Relaxed point defects in SiC (P63mc)

Each is one defect in a periodic cell, named by the atoms that it adds and removes. Nearby atoms may have rearranged, and its site needn't be the most stable one. Unless it was free, the lattice is the bulk crystal's, which may come from another functional.

N in place of one Si atom (C32NSi31, charge -3), loosely relaxed in HSE06:
64
Lattice="7.6885 2.6634 -5.0481 -1.5377 7.9901 -5.0481 7.6885 2.6634 5.0481" pbc="T T T"
C 4.594 9.751 -8.176
C 7.667 9.775 -8.172
Si 3.063 8.879 -7.539
Si 6.139 8.873 -7.545
C 7.8 6.08 -5.725
C 4.574 6.192 -5.647
C 6.181 8.807 -5.648
C 9.233 8.838 -5.642
C 3.064 8.879 -5.643
C 10.744 11.496 -5.646
N 8.554 4.937 -5.127
Si 6.191 6.97 -5.029
Si 9.247 7.002 -5.033
Si 3.049 7.112 -5.027
Si -0.099 7.217 -5.027
Si 4.617 9.72 -5.016
Si 7.704 9.727 -5.018
Si 10.752 9.739 -5.027
Si 12.263 12.469 -5.046
C 1.531 4.448 -3.143
C 4.607 4.436 -3.147
C 10.751 4.438 -3.129
C 3.059 7.097 -3.125
C 6.147 7.082 -3.128
C 9.206 7.092 -3.131
C 12.282 7.111 -3.14
C 4.611 9.736 -3.137
C 7.671 9.758 -3.122
C 10.747 9.759 -3.124
C 13.82 9.763 -3.12
C 7.659 4.423 -2.778
Si 6.157 3.548 -2.494
Si 3.083 3.567 -2.52
Si 9.184 3.568 -2.474
Si 1.516 6.211 -2.491
Si 4.609 6.201 -2.511
Si 7.675 6.168 -2.475
Si 10.748 6.214 -2.496
Si 3.065 8.879 -2.493
Si 6.134 8.86 -2.496
Si 9.2 8.872 -2.503
Si 12.286 8.865 -2.49
C 1.481 1.055 -0.676
C 13.661 6.117 -0.685
C 6.12 3.49 -0.573
C 9.262 3.508 -0.568
C 3.14 3.592 -0.641
C 4.621 6.211 -0.608
C 10.693 6.232 -0.604
C 7.66 6.26 -0.57
C 6.113 8.884 -0.599
C 9.164 8.946 -0.606
Si 7.676 4.421 -0.074
Si 3.014 1.842 0.014
Si 4.636 4.432 0.026
Si 10.763 4.438 0.019
Si 6.134 7.122 0.033
Si 9.181 7.145 0.024
Si 12.307 7.055 -0.008
C 7.658 4.425 1.855
C 10.761 4.453 1.906
Si 9.194 3.577 2.506
Si 7.689 6.18 2.508
Si 6.128 3.533 2.582

N in place of one Si atom (C32NSi31, charge -2, atomic moments summing to 0.4 μB), loosely relaxed in HSE06:
64
Lattice="7.6885 2.6634 -5.0481 -1.5377 7.9901 -5.0481 7.6885 2.6634 5.0481" pbc="T T T"
C 4.608 9.753 -8.196
C 7.677 9.764 -8.167
Si 6.144 8.864 -7.552
Si 3.063 8.886 -7.55
C 4.589 6.201 -5.658
C 6.161 8.833 -5.655
C 3.073 8.886 -5.655
C 7.73 6.137 -5.593
C 9.22 8.852 -5.642
C 10.735 11.492 -5.648
Si 4.623 9.758 -5.055
Si 12.264 12.447 -5.059
Si 6.167 7.028 -5.021
Si 3.06 7.108 -5.03
Si 9.228 7.06 -5.005
Si -0.06 7.162 -5.016
Si 7.685 9.748 -5.022
Si 10.745 9.743 -5.027
N 8.309 4.805 -4.77
C 7.781 4.495 -3.269
C 4.601 4.439 -3.154
C 12.291 7.107 -3.161
C 4.614 9.753 -3.161
C 1.514 4.424 -3.116
C 10.785 4.444 -3.118
C 3.059 7.094 -3.129
C 6.143 7.095 -3.126
C 9.23 7.125 -3.115
C 7.672 9.774 -3.118
C 10.754 9.769 -3.124
C 13.836 9.751 -3.123
Si 6.193 3.573 -2.634
Si -0.007 3.502 -2.45
Si 3.072 3.55 -2.508
Si 9.237 3.564 -2.516
Si 1.521 6.199 -2.49
Si 4.604 6.205 -2.515
Si 7.7 6.219 -2.517
Si 10.764 6.222 -2.492
Si 3.083 8.876 -2.494
Si 6.137 8.875 -2.507
Si 9.211 8.896 -2.489
Si 12.293 8.869 -2.505
C 6.178 3.551 -0.672
C 13.641 6.1 -0.68
C 1.505 0.963 -0.552
C 9.215 3.539 -0.611
C 3.094 3.56 -0.616
C 4.606 6.208 -0.616
C 7.661 6.207 -0.613
C 10.698 6.224 -0.598
C 6.13 8.873 -0.607
C 9.184 8.907 -0.591
Si 3.055 1.798 0.036
Si 4.632 4.432 -0.006
Si 7.679 4.432 0.018
Si 10.751 4.436 0.019
Si 6.136 7.1 0.02
Si 9.182 7.11 0.029
Si 12.295 7.062 -0.015
C 7.655 4.42 1.911
C 10.74 4.437 1.925
Si 6.116 3.529 2.589
Si 9.186 3.573 2.597

Cr in place of one Si atom (C78CrSi77, charge +2), relaxed in r2SCAN:
156
Lattice="10.7639 2.6634 5.0481 6.1508 5.3267 -10.0961 -1.5377 7.9901 10.0961" pbc="T T T"
Si 7.734 6.188 -7.558
C 4.614 6.217 -5.672
C 7.687 6.216 -5.674
C 10.767 6.214 -5.656
Si 4.615 4.434 -5.032
Si 6.151 7.101 -5.036
Si 9.231 7.105 -5.033
Si 12.301 7.099 -5.025
C 4.612 4.441 -3.137
C 7.685 4.441 -3.139
C 6.149 7.103 -3.144
C 9.222 7.102 -3.139
C 12.302 7.102 -3.131
C 15.379 7.094 -3.131
C 7.685 9.766 -3.137
C 10.762 9.766 -3.131
C 13.833 9.767 -3.131
Si 3.081 3.553 -2.511
Si 6.151 3.552 -2.509
Si 4.614 6.216 -2.509
Si 7.685 6.215 -2.512
Si 10.759 6.214 -2.513
Si 13.828 6.204 -2.502
Si 6.151 8.876 -2.509
Si 9.222 8.877 -2.509
Si 12.287 8.872 -2.5
Si 15.337 8.853 -2.51
C 1.537 0.89 -0.606
C 3.084 3.555 -0.612
C 6.152 3.553 -0.609
C 4.617 6.215 -0.613
C 7.688 6.214 -0.612
C 10.762 6.217 -0.613
C 13.838 6.214 -0.607
C 6.153 8.876 -0.613
C 9.224 8.879 -0.61
C 12.299 8.878 -0.607
C 4.614 11.533 -0.61
C 7.689 11.545 -0.612
C 10.76 11.543 -0.607
C 13.834 11.543 -0.607
Si 3.108 1.799 0.033
Si 4.627 4.448 0.022
Si 7.69 4.44 0.011
Si 10.763 4.439 -0.008
Si 1.576 4.453 0.033
Si 3.084 7.099 0.023
Si 6.153 7.102 0.016
Si 9.223 7.102 0.011
Si 12.299 7.102 0.013
Si 4.616 9.748 0.023
Si 7.686 9.76 0.021
Si 10.76 9.768 0.019
Si 13.833 9.77 0.017
Si 6.148 12.39 0.034
Si 9.229 12.427 0.024
Si 12.295 12.431 0.021
C 0.002 1.773 1.856
C 3.086 1.777 1.916
C 1.547 4.441 1.917
C 4.62 4.438 1.917
C 7.691 4.438 1.92
C 10.766 4.437 1.903
C 3.081 7.101 1.918
C 6.155 7.1 1.913
C 9.228 7.099 1.919
C 12.303 7.1 1.92
C 4.618 9.762 1.917
C 7.693 9.76 1.916
C 10.766 9.764 1.916
C 13.84 9.764 1.912
C 6.155 12.419 1.916
C 9.231 12.427 1.918
C 12.304 12.429 1.917
C 15.378 12.428 1.911
Si 6.153 3.547 2.542
Si 9.229 3.55 2.502
Si 1.542 6.229 2.547
Si 4.619 6.216 2.544
Si 7.686 6.216 2.537
Si 10.766 6.212 2.501
Si 3.078 8.877 2.546
Si 6.155 8.873 2.544
Si 9.231 8.878 2.54
Si 12.302 8.881 2.538
Si 7.705 11.529 2.547
Si 10.77 11.538 2.545
Si 13.84 11.539 2.541
Si 9.243 14.196 2.548
Si 12.303 14.2 2.541
Si 3.089 3.556 2.553
Si 4.616 11.528 2.554
C 0 3.548 4.423
C 6.157 3.549 4.44
C 3.081 3.553 4.44
C 9.231 3.551 4.443
C 1.536 6.215 4.44
C 4.613 6.215 4.44
C 7.683 6.215 4.438
C 10.766 6.207 4.441
C 3.075 8.877 4.443
C 6.15 8.877 4.44
C 9.229 8.872 4.438
C 12.3 8.874 4.437
C 4.612 11.538 4.441
C 7.692 11.538 4.439
C 10.765 11.54 4.442
C 13.841 11.536 4.439
C 12.303 14.206 4.439
Cr 10.766 4.437 5.047
Si 1.543 4.441 5.065
Si 4.613 4.445 5.072
Si 7.659 4.461 5.083
Si 3.075 7.102 5.069
Si 6.139 7.108 5.072
Si 9.19 7.116 5.082
Si 1.538 9.763 5.061
Si 4.613 9.762 5.07
Si 7.682 9.764 5.07
Si 10.766 9.767 5.07
Si 6.15 12.422 5.063
Si 9.228 12.427 5.068
Si 12.305 12.42 5.07
Si 13.845 15.051 5.082
C 0 7.102 6.969
C 3.076 7.102 6.965
C 6.148 7.102 6.966
C 9.221 7.104 6.964
C 1.539 9.766 6.969
C 4.611 9.765 6.965
C 7.685 9.765 6.964
C 10.764 9.763 6.965
C 9.226 12.427 6.964
C 12.305 12.425 6.965
Si 0.002 8.878 7.549
Si 1.543 6.213 7.586
Si 4.61 6.214 7.594
Si 7.678 6.22 7.602
Si 10.766 6.261 7.585
Si 3.079 8.874 7.588
Si 6.147 8.879 7.593
Si 9.222 8.892 7.593
Si 7.684 11.543 7.583
Si 10.763 11.541 7.586
C 3.071 8.876 9.486
C 6.147 8.878 9.49
C 9.224 8.878 9.488
C 7.687 11.541 9.482
C 10.764 11.54 9.485
Si 9.219 7.102 10.112
Si 4.616 9.771 10.117
Si 7.684 9.767 10.109
Si 10.762 9.765 10.109
C 4.618 9.765 12.013
C 7.692 9.764 12.017
Si 9.228 8.871 12.633

Cr in place of one Si atom (C78CrSi77, atomic moments summing to 1.8 μB), relaxed in r2SCAN:
156
Lattice="10.7639 2.6634 5.0481 6.1508 5.3267 -10.0961 -1.5377 7.9901 10.0961" pbc="T T T"
Si 7.693 6.212 -7.553
C 4.61 6.212 -5.652
C 7.691 6.213 -5.651
C 10.763 6.213 -5.651
Si 4.613 4.439 -5.025
Si 7.689 4.44 -5.025
Si 6.151 7.102 -5.032
Si 9.226 7.101 -5.025
Si 12.3 7.1 -5.025
C 4.615 4.438 -3.128
C 7.689 4.439 -3.128
C 6.152 7.101 -3.132
C 9.227 7.101 -3.128
C 12.302 7.101 -3.127
C 15.375 7.096 -3.126
C 7.69 9.763 -3.128
C 10.762 9.765 -3.128
C 13.833 9.765 -3.126
Si 3.078 3.551 -2.502
Si 6.153 3.551 -2.501
Si 4.616 6.215 -2.503
Si 7.688 6.215 -2.503
Si 10.764 6.214 -2.501
Si 13.838 6.212 -2.5
Si 6.152 8.876 -2.503
Si 9.226 8.876 -2.501
Si 12.299 8.877 -2.5
Si 15.373 8.875 -2.506
C 1.606 0.852 -0.629
C 3.08 3.553 -0.604
C 6.153 3.551 -0.604
C 4.615 6.215 -0.605
C 7.689 6.215 -0.607
C 10.765 6.213 -0.603
C 13.839 6.214 -0.605
C 6.152 8.876 -0.605
C 9.228 8.874 -0.604
C 12.301 8.877 -0.604
C 4.615 11.539 -0.604
C 7.695 11.531 -0.604
C 10.765 11.539 -0.603
C 13.84 11.541 -0.604
Si 3.092 1.778 0.028
Si 1.548 4.449 0.028
Si 4.617 4.44 0.023
Si 7.688 4.44 0.02
Si 10.765 4.438 0.024
Si 3.081 7.106 0.023
Si 6.152 7.102 0.022
Si 9.226 7.101 0.021
Si 12.304 7.102 0.021
Si 4.615 9.764 0.023
Si 7.691 9.759 0.023
Si 10.764 9.763 0.023
Si 13.84 9.764 0.023
Si 6.157 12.417 0.028
Si 9.229 12.427 0.024
Si 12.303 12.427 0.023
C 3.083 1.775 1.922
C 1.541 4.443 1.922
C 4.614 4.439 1.92
C 7.685 4.44 1.915
C 10.766 4.437 1.931
C 3.077 7.103 1.92
C 6.151 7.102 1.919
C 9.223 7.103 1.916
C 12.307 7.104 1.916
C 4.614 9.764 1.92
C 7.689 9.764 1.92
C 10.765 9.763 1.921
C 13.842 9.766 1.92
C 6.154 12.423 1.922
C 9.228 12.427 1.921
C 12.302 12.426 1.92
C 15.378 12.428 1.92
C 0 1.775 1.957
Si 9.215 3.544 2.538
Si 3.076 3.552 2.548
Si 6.149 3.551 2.548
Si 1.54 6.217 2.548
Si 4.613 6.215 2.547
Si 7.688 6.214 2.546
Si 10.766 6.227 2.538
Si 3.077 8.878 2.547
Si 6.151 8.877 2.547
Si 9.226 8.878 2.548
Si 12.305 8.88 2.547
Si 4.614 11.539 2.548
Si 7.691 11.539 2.548
Si 10.765 11.539 2.548
Si 13.841 11.541 2.547
Si 9.23 14.203 2.549
Si 12.302 14.2 2.548
C 9.16 3.513 4.42
C -0.002 3.555 4.445
C 3.071 3.55 4.445
C 6.138 3.55 4.445
C 1.538 6.215 4.445
C 4.61 6.215 4.445
C 7.683 6.215 4.444
C 10.764 6.288 4.42
C 3.076 8.879 4.444
C 6.149 8.879 4.445
C 9.219 8.885 4.445
C 12.308 8.888 4.445
C 4.613 11.542 4.445
C 7.687 11.543 4.445
C 10.761 11.538 4.445
C 13.842 11.543 4.445
C 12.295 14.193 4.445
Cr 10.764 4.436 5.029
Si 1.535 4.438 5.071
Si 4.606 4.439 5.072
Si 7.673 4.44 5.076
Si 3.074 7.103 5.071
Si 6.147 7.103 5.071
Si 9.215 7.111 5.076
Si 1.539 9.766 5.069
Si 4.613 9.767 5.071
Si 7.685 9.769 5.072
Si 10.763 9.765 5.071
Si 9.226 12.428 5.071
Si 12.3 12.422 5.072
Si 13.835 15.077 5.076
C 0.002 7.095 6.964
C 3.076 7.102 6.969
C 6.15 7.102 6.968
C 9.223 7.106 6.969
C 1.545 9.767 6.963
C 4.616 9.766 6.967
C 7.688 9.767 6.969
C 10.764 9.764 6.969
C 9.227 12.428 6.969
C 12.301 12.425 6.969
Si 1.54 6.21 7.595
Si 4.613 6.214 7.596
Si 7.687 6.215 7.596
Si 10.763 6.218 7.59
Si 0.014 8.87 7.586
Si 3.08 8.878 7.596
Si 6.152 8.878 7.596
Si 9.225 8.879 7.596
Si 7.689 11.542 7.596
Si 10.763 11.54 7.596
C 3.09 8.878 9.493
C 6.155 8.877 9.492
C 9.227 8.878 9.491
C 7.689 11.541 9.494
C 10.764 11.54 9.494
Si 9.226 7.102 10.119
Si 4.622 9.766 10.121
Si 7.691 9.763 10.117
Si 10.764 9.762 10.117
C 4.617 9.765 12.018
C 7.69 9.759 12.012
Si 9.228 8.876 12.642

Cr in place of one Si atom (C78CrSi77, charge +1, atomic moments summing to 1 μB), relaxed in r2SCAN:
156
Lattice="10.7639 2.6634 5.0481 6.1508 5.3267 -10.0961 -1.5377 7.9901 10.0961" pbc="T T T"
Si 7.706 6.198 -7.558
C 4.612 6.216 -5.663
C 7.688 6.214 -5.662
C 10.765 6.213 -5.651
Si 4.614 4.437 -5.028
Si 7.688 4.436 -5.028
Si 6.151 7.102 -5.033
Si 9.227 7.102 -5.028
Si 12.3 7.099 -5.023
C 4.613 4.44 -3.131
C 7.687 4.441 -3.132
C 6.15 7.102 -3.137
C 9.224 7.102 -3.132
C 12.301 7.102 -3.128
C 15.376 7.094 -3.127
C 7.686 9.765 -3.132
C 10.76 9.767 -3.129
C 13.831 9.767 -3.128
Si 3.079 3.552 -2.505
Si 6.152 3.552 -2.503
Si 4.614 6.216 -2.505
Si 7.686 6.215 -2.506
Si 10.76 6.214 -2.506
Si 13.832 6.207 -2.5
Si 6.15 8.876 -2.506
Si 9.223 8.878 -2.504
Si 12.29 8.875 -2.499
Si 15.351 8.865 -2.508
C 1.57 0.887 -0.627
C 3.083 3.556 -0.606
C 6.153 3.553 -0.604
C 4.615 6.216 -0.608
C 7.688 6.214 -0.608
C 10.763 6.216 -0.607
C 13.838 6.214 -0.604
C 6.152 8.876 -0.608
C 9.224 8.879 -0.606
C 12.299 8.878 -0.604
C 4.616 11.536 -0.606
C 7.688 11.545 -0.607
C 10.761 11.542 -0.604
C 13.836 11.543 -0.605
Si 3.1 1.791 0.036
Si 4.622 4.445 0.024
Si 7.69 4.44 0.019
Si 10.762 4.439 0.009
Si 1.564 4.453 0.035
Si 3.082 7.104 0.024
Si 6.152 7.102 0.02
Si 9.223 7.103 0.016
Si 12.3 7.103 0.018
Si 4.616 9.756 0.023
Si 7.686 9.763 0.023
Si 10.761 9.767 0.022
Si 13.835 9.768 0.021
Si 6.148 12.412 0.031
Si 9.228 12.43 0.025
Si 12.298 12.429 0.024
C -0.002 1.773 1.907
C 3.081 1.775 1.923
C 1.541 4.441 1.923
C 4.616 4.438 1.921
C 7.689 4.438 1.923
C 10.764 4.437 1.918
C 3.078 7.102 1.92
C 6.153 7.101 1.917
C 9.224 7.101 1.917
C 12.304 7.102 1.921
C 4.615 9.763 1.919
C 7.691 9.762 1.919
C 10.765 9.764 1.919
C 13.84 9.765 1.916
C 6.155 12.42 1.918
C 9.229 12.428 1.92
C 12.302 12.427 1.92
C 15.377 12.428 1.916
Si 6.149 3.549 2.547
Si 9.223 3.549 2.526
Si 1.54 6.221 2.55
Si 4.615 6.215 2.547
Si 7.686 6.216 2.542
Si 10.763 6.219 2.518
Si 3.077 8.877 2.548
Si 6.153 8.875 2.546
Si 9.229 8.877 2.543
Si 12.303 8.881 2.545
Si 7.697 11.534 2.548
Si 10.766 11.539 2.548
Si 13.84 11.541 2.545
Si 12.301 14.2 2.547
Si 3.081 3.553 2.553
Si 4.615 11.533 2.551
Si 9.234 14.201 2.551
C 6.146 3.549 4.444
C 9.192 3.526 4.449
C -0.002 3.551 4.433
C 3.074 3.551 4.444
C 1.537 6.216 4.443
C 4.611 6.215 4.444
C 7.684 6.216 4.441
C 10.782 6.242 4.429
C 3.075 8.878 4.444
C 6.149 8.878 4.443
C 9.227 8.872 4.442
C 12.306 8.882 4.443
C 4.612 11.541 4.443
C 7.69 11.538 4.442
C 10.762 11.537 4.445
C 13.842 11.54 4.443
C 12.297 14.197 4.445
Cr 10.757 4.436 5.038
Si 1.537 4.44 5.068
Si 4.607 4.442 5.073
Si 7.662 4.453 5.08
Si 3.074 7.103 5.071
Si 6.142 7.107 5.072
Si 9.205 7.107 5.078
Si 1.539 9.765 5.067
Si 4.613 9.765 5.071
Si 7.684 9.764 5.072
Si 10.765 9.765 5.072
Si 9.227 12.426 5.071
Si 12.301 12.42 5.072
Si 13.84 15.06 5.08
C 0 7.098 6.964
C 3.075 7.103 6.968
C 6.148 7.103 6.968
C 9.219 7.106 6.965
C 1.541 9.767 6.967
C 4.613 9.766 6.968
C 7.686 9.766 6.967
C 10.764 9.763 6.968
C 9.226 12.428 6.968
C 12.302 12.425 6.968
Si 1.54 6.214 7.59
Si 4.61 6.215 7.596
Si 7.681 6.219 7.6
Si 10.757 6.236 7.586
Si 0.007 8.873 7.567
Si 3.079 8.877 7.594
Si 6.149 8.879 7.595
Si 9.223 8.886 7.595
Si 7.686 11.543 7.59
Si 10.763 11.54 7.592
C 3.079 8.879 9.491
C 6.151 8.878 9.493
C 9.224 8.878 9.49
C 7.687 11.541 9.49
C 10.763 11.541 9.491
Si 9.222 7.102 10.116
Si 4.618 9.769 10.12
Si 7.687 9.766 10.116
Si 10.762 9.763 10.114
C 4.616 9.765 12.017
C 7.69 9.764 12.02
Si 9.229 8.874 12.639

Cr in place of one Si atom (C32CrSi31, charge +2), loosely relaxed in HSE06:
64
Lattice="7.6885 2.6634 -5.0481 -1.5377 7.9901 -5.0481 7.6885 2.6634 5.0481" pbc="T T T"
C 4.609 9.759 -8.172
C 7.685 9.759 -8.172
Si 3.065 8.872 -7.546
Si 6.148 8.87 -7.544
C 4.605 6.218 -5.657
C 3.063 8.88 -5.651
C 6.15 8.863 -5.652
C 9.22 8.873 -5.653
C 10.763 11.547 -5.651
C 7.693 6.198 -5.642
Cr 7.689 4.439 -5.048
Si 4.586 4.469 -5.005
Si -0.013 7.064 -5.004
Si 3.066 7.107 -5.018
Si 6.11 7.11 -5.004
Si 9.263 7.112 -5.002
Si 4.61 9.762 -5.027
Si 7.682 9.762 -5.026
Si 10.765 9.764 -5.018
Si 12.311 12.391 -5.004
C 7.686 4.44 -3.208
C 1.538 4.44 -3.125
C 4.606 4.443 -3.125
C 10.768 4.443 -3.124
C 3.073 7.103 -3.125
C 6.142 7.106 -3.125
C 9.231 7.107 -3.122
C 12.3 7.107 -3.127
C 4.611 9.763 -3.128
C 7.683 9.766 -3.126
C 10.759 9.767 -3.127
C 13.834 9.764 -3.126
Si 3.07 3.55 -2.499
Si 6.109 3.528 -2.513
Si 9.268 3.526 -2.512
Si 1.544 6.212 -2.499
Si 4.606 6.218 -2.492
Si 10.77 6.218 -2.495
Si 7.688 6.262 -2.513
Si 3.081 8.873 -2.498
Si 6.148 8.882 -2.5
Si 9.224 8.888 -2.498
Si 12.294 8.882 -2.503
C 1.523 0.896 -0.592
C 3.082 3.555 -0.606
C 6.164 3.552 -0.618
C 9.22 3.554 -0.617
C 4.611 6.216 -0.601
C 7.694 6.203 -0.618
C 10.776 6.222 -0.603
C 13.855 6.218 -0.595
C 6.151 8.869 -0.607
C 9.218 8.886 -0.604
Si 3.101 1.805 0.044
Si 4.621 4.447 0.021
Si 7.691 4.438 0.002
Si 10.762 4.445 0.022
Si 6.147 7.091 0.021
Si 9.228 7.106 0.023
C 7.685 4.44 1.909
C 10.761 4.443 1.922
Si 6.15 3.551 2.506
Si 9.22 3.554 2.506
Si 7.687 6.213 2.506

Cr in place of one Si atom (C32CrSi31, atomic moments summing to 1.9 μB), relaxed in HSE06:
64
Lattice="7.6885 2.6634 -5.0481 -1.5377 7.9901 -5.0481 7.6885 2.6634 5.0481" pbc="T T T"
C 4.608 9.766 -8.177
C 7.688 9.762 -8.176
Si 6.147 8.879 -7.552
Si 3.075 8.879 -7.548
C 4.612 6.215 -5.652
C 7.688 6.283 -5.675
C 3.084 8.878 -5.653
C 6.147 8.884 -5.657
C 9.23 8.884 -5.654
C 10.759 11.533 -5.653
Cr 7.686 4.44 -5.072
Si 4.595 4.442 -5.02
Si 0.005 7.087 -5.022
Si 3.074 7.102 -5.026
Si 6.14 7.116 -5.021
Si 9.234 7.11 -5.018
Si 4.614 9.768 -5.028
Si 7.687 9.762 -5.028
Si 10.764 9.764 -5.022
Si 12.299 12.416 -5.021
C 1.539 4.442 -3.132
C 4.606 4.441 -3.126
C 7.686 4.44 -3.094
C 10.766 4.439 -3.127
C 3.073 7.104 -3.13
C 6.145 7.106 -3.126
C 9.226 7.104 -3.126
C 12.294 7.108 -3.134
C 4.611 9.762 -3.135
C 7.687 9.76 -3.134
C 10.761 9.766 -3.126
C 13.83 9.769 -3.134
Si 9.227 3.549 -2.504
Si -0.003 3.564 -2.512
Si 3.072 3.551 -2.501
Si 6.148 3.552 -2.504
Si 1.539 6.215 -2.502
Si 4.609 6.216 -2.501
Si 7.685 6.216 -2.505
Si 10.763 6.215 -2.5
Si 3.075 8.877 -2.501
Si 6.148 8.88 -2.503
Si 9.224 8.877 -2.5
Si 12.299 8.879 -2.5
C 1.6 0.851 -0.626
C 3.077 3.552 -0.604
C 6.153 3.555 -0.596
C 9.223 3.551 -0.597
C 4.611 6.216 -0.606
C 7.686 6.211 -0.597
C 10.756 6.214 -0.606
C 13.779 6.18 -0.625
C 6.151 8.875 -0.606
C 9.23 8.868 -0.605
Si 3.089 1.778 0.026
Si 4.612 4.443 0.02
Si 7.688 4.44 0.026
Si 10.763 4.439 0.02
Si 6.147 7.101 0.02
Si 9.224 7.099 0.023
C 7.686 4.438 1.938
C 10.768 4.443 1.915
Si 6.136 3.544 2.537
Si 9.238 3.544 2.538

Cr in place of one Si atom (C32CrSi31, charge -1, atomic moments summing to 2.5 μB), relaxed in HSE06:
64
Lattice="7.6885 2.6634 -5.0481 -1.5377 7.9901 -5.0481 7.6885 2.6634 5.0481" pbc="T T T"
C 4.61 9.771 -8.179
C 7.691 9.761 -8.17
Si 3.08 8.884 -7.543
Si 6.146 8.884 -7.547
C 4.606 6.217 -5.655
C 7.662 6.335 -5.689
C 6.144 8.903 -5.651
C 9.236 8.884 -5.653
C 10.763 11.528 -5.652
C 3.11 8.884 -5.649
Cr 7.708 4.425 -5.097
Si 4.596 4.436 -5.03
Si 0.025 7.093 -5.025
Si 3.073 7.104 -5.033
Si 6.144 7.116 -5.03
Si 9.214 7.101 -5.029
Si 4.623 9.78 -5.025
Si 7.691 9.76 -5.025
Si 10.763 9.765 -5.025
Si 12.294 12.439 -5.029
C 1.538 4.44 -3.132
C 4.604 4.442 -3.129
C 7.693 4.435 -3.069
C 10.77 4.438 -3.122
C 3.071 7.104 -3.135
C 6.143 7.108 -3.128
C 9.219 7.101 -3.131
C 12.285 7.114 -3.139
C 4.612 9.764 -3.132
C 7.686 9.753 -3.134
C 10.754 9.771 -3.128
C 13.82 9.774 -3.138
Si -0.012 3.575 -2.499
Si 3.072 3.552 -2.499
Si 6.159 3.565 -2.509
Si 9.22 3.555 -2.498
Si 1.539 6.213 -2.5
Si 4.609 6.216 -2.509
Si 7.68 6.199 -2.508
Si 10.755 6.215 -2.499
Si 3.077 8.877 -2.5
Si 6.148 8.879 -2.498
Si 9.222 8.87 -2.496
Si 12.292 8.883 -2.5
C 1.697 0.798 -0.644
C 3.074 3.546 -0.602
C 9.232 3.547 -0.586
C 6.145 3.562 -0.595
C 4.609 6.217 -0.611
C 7.674 6.213 -0.594
C 10.736 6.207 -0.604
C 13.716 6.176 -0.642
C 9.238 8.845 -0.602
C 6.154 8.883 -0.601
Si 3.096 1.76 0.023
Si 4.605 4.443 0.019
Si 7.687 4.439 0.033
Si 10.769 4.439 0.023
Si 6.142 7.107 0.02
Si 9.217 7.086 0.023
C 10.773 4.447 1.913
C 7.69 4.438 1.951
Si 6.124 3.549 2.549
Si 9.254 3.535 2.559

Cr in place of one Si atom (C32CrSi31, charge -2, atomic moments summing to 3.1 μB), relaxed in HSE06:
64
Lattice="7.6885 2.6634 -5.0481 -1.5377 7.9901 -5.0481 7.6885 2.6634 5.0481" pbc="T T T"
C 4.609 9.771 -8.179
C 7.693 9.763 -8.173
Si 3.081 8.886 -7.541
Si 6.147 8.888 -7.548
C 4.609 6.216 -5.653
C 7.681 6.41 -5.715
C 6.14 8.911 -5.653
C 3.111 8.883 -5.648
C 9.251 8.892 -5.649
C 10.763 11.512 -5.649
Cr 7.694 4.435 -5.071
Si 0.013 7.108 -5.033
Si 3.075 7.102 -5.034
Si 6.16 7.115 -5.039
Si 9.208 7.101 -5.036
Si 4.62 9.778 -5.023
Si 7.697 9.757 -5.029
Si 10.765 9.764 -5.023
Si 12.293 12.445 -5.036
C 1.544 4.441 -3.137
C 4.608 4.438 -3.131
C 10.768 4.436 -3.125
C 3.073 7.103 -3.134
C 6.147 7.106 -3.13
C 9.219 7.101 -3.13
C 12.283 7.114 -3.14
C 4.614 9.758 -3.137
C 7.687 9.752 -3.139
C 10.756 9.769 -3.123
C 13.819 9.775 -3.139
C 7.689 4.437 -3.019
Si -0.006 3.582 -2.488
Si 3.075 3.552 -2.501
Si 6.166 3.564 -2.5
Si 9.21 3.56 -2.495
Si 1.54 6.213 -2.496
Si 4.613 6.213 -2.513
Si 7.684 6.193 -2.5
Si 10.753 6.212 -2.5
Si 3.077 8.877 -2.496
Si 6.15 8.877 -2.501
Si 9.221 8.868 -2.494
Si 12.295 8.881 -2.497
C 1.713 0.786 -0.664
C 13.666 6.123 -0.666
C 3.075 3.55 -0.606
C 9.235 3.545 -0.581
C 6.137 3.56 -0.585
C 4.611 6.215 -0.613
C 7.672 6.221 -0.585
C 10.728 6.207 -0.605
C 9.239 8.844 -0.6
C 6.151 8.877 -0.606
Si 3.076 1.76 0.014
Si 4.602 4.441 0.021
Si 7.686 4.44 0.033
Si 10.774 4.435 0.019
Si 6.142 7.11 0.021
Si 9.217 7.089 0.024
Si 12.295 7.087 0.009
C 7.685 4.44 1.949
C 10.775 4.447 1.909
Si 6.12 3.54 2.56
Si 9.253 3.536 2.56
